Relaxed point defects in CaMnB2O6 (R-3)

Each is one defect in a periodic cell, named by the atoms that it adds and removes. Nearby atoms may have rearranged, and its site needn't be the most stable one. Unless it was free, the lattice is the bulk crystal's, which may come from another functional.

One O vacancy (B28Ca14Mn14O83, net moment 2 μB), relaxed in r2SCAN+rVV10:
139
Lattice="2.3538 12.2306 0 -14.1227 -16.3075 0 -2.3538 6.7948 10.3289" pbc="T T T"
Ca -11.812 -12.299 0.019
Ca -9.432 -8.12 0.004
Ca -4.748 -0.011 0.006
Ca 0.037 8.175 -0.001
O -10.683 -2.606 1.25
O -10.852 -5.752 1.44
O -3.743 1.503 1.446
O -6.284 2.426 1.422
O -13.637 -12.112 1.495
O -10.831 -10.739 1.485
O -13.291 -9.754 1.491
O -11.237 -8.089 1.476
B -11.732 -6.809 1.537
O -8.296 -6.662 1.484
O -6.191 -5.523 1.5
O -8.799 -4.054 1.48
B -9.364 -2.794 1.45
B -4.675 -2.673 1.55
O -6.035 -2.515 1.461
O -8.531 -1.686 1.454
O -3.837 -1.595 1.47
O -6.549 0.085 1.531
O -1.816 0.096 1.498
B -7.114 1.34 1.525
B -2.383 1.35 1.523
O -1.557 2.447 1.46
B -0.004 5.469 1.542
O -1.367 5.659 1.491
O -1.768 8.298 1.501
O 1.04 9.721 1.452
B -4.598 5.598 1.613
O -3.871 4.39 1.819
Mn -14.098 -13.667 2.499
Mn -11.768 -9.521 2.59
Mn -9.375 -5.455 2.58
Mn -7.064 -1.391 2.595
Mn -4.821 2.524 2.637
Mn -2.301 6.891 2.593
Mn 0.027 10.874 2.586
B -3.156 4.276 3.069
O -10.383 -4.245 3.637
B -11.759 -4.074 3.618
B -7.045 -4.093 3.638
O -3.185 3.063 3.632
B -7.058 4.059 3.649
B 0.042 8.164 3.631
O -12.726 -8.322 3.688
O -9.926 -6.893 3.68
O -12.566 -5.182 3.67
O -7.857 -5.204 3.705
O -12.295 -2.812 3.708
O -7.602 -2.844 3.681
O -5.538 -1.209 3.691
O -3.33 -0.269 3.732
O -8.107 -0.236 3.709
B -9.461 0.005 3.661
O -9.948 1.294 3.732
O -7.909 2.974 3.691
O -2.746 5.396 3.703
O -0.8 7.075 3.713
O -3.322 7.996 3.721
O -0.49 9.421 3.686
O -10.375 -1.016 3.771
B -4.709 -0.113 3.761
O -5.718 3.839 3.754
O -5.187 1.117 4.023
Ca -0.097 13.63 5.126
Ca -14.16 -10.88 5.196
Ca -11.755 -6.791 5.161
Ca -9.415 -2.69 5.152
Ca -7.111 1.337 5.195
Ca -4.725 5.418 5.225
Ca -2.312 9.503 5.191
O -13.614 -6.692 6.609
O -10.781 -5.242 6.633
O -13.285 -4.324 6.628
O -13.116 -1.149 6.57
O -10.786 2.889 6.606
O -8.583 3.787 6.638
O -3.877 3.785 6.64
O -6.557 5.524 6.648
O -1.854 5.52 6.633
O -3.726 6.977 6.643
O -6.222 7.881 6.636
O -1.518 7.863 6.622
B -14.12 -5.413 6.698
O -11.228 -2.615 6.658
B -11.76 -1.354 6.705
B -7.058 -1.36 6.738
O -8.421 -1.176 6.68
O -10.924 -0.262 6.677
O -6.225 -0.27 6.694
O -8.902 1.437 6.691
O -4.174 1.45 6.726
B -9.427 2.706 6.709
B -4.721 2.704 6.742
O -6.079 2.885 6.666
B -7.069 6.801 6.708
B -2.369 6.79 6.705
O -4.183 9.601 6.652
O -1.361 11.079 6.655
Mn -14.131 -8.152 7.715
Mn -11.771 -4.064 7.74
Mn -7.073 4.068 7.75
Mn -0.004 16.297 7.729
Mn -9.414 -0.002 7.791
Mn -4.713 8.151 7.75
Mn -2.345 12.23 7.781
O -15.112 -6.981 8.791
O -12.746 -2.886 8.842
B -14.109 -2.726 8.793
B -9.409 -2.724 8.807
O -12.617 0.282 8.832
B -11.773 1.368 8.779
B -7.055 1.355 8.822
O -12.295 2.636 8.826
O -10.274 4.365 8.812
O -8.077 5.245 8.845
O -3.365 5.228 8.825
B -4.725 5.43 8.778
B -9.433 5.452 8.764
O -7.893 8.422 8.838
O -3.189 8.408 8.845
B -2.349 9.49 8.77
O -0.502 14.857 8.845
O -12.301 -5.51 8.853
O -9.911 -1.447 8.927
O -7.907 0.278 8.906
O -10.416 1.178 8.881
O -7.573 2.627 8.863
O -5.566 4.347 8.855
O -5.234 6.702 8.858
O -5.692 9.324 8.863
O -2.854 10.764 8.872
O -0.825 12.498 8.889
O -3.345 13.388 8.908
Ca -9.403 2.793 10.29
Ca -4.638 10.86 10.302
Ca -0.024 18.967 10.314
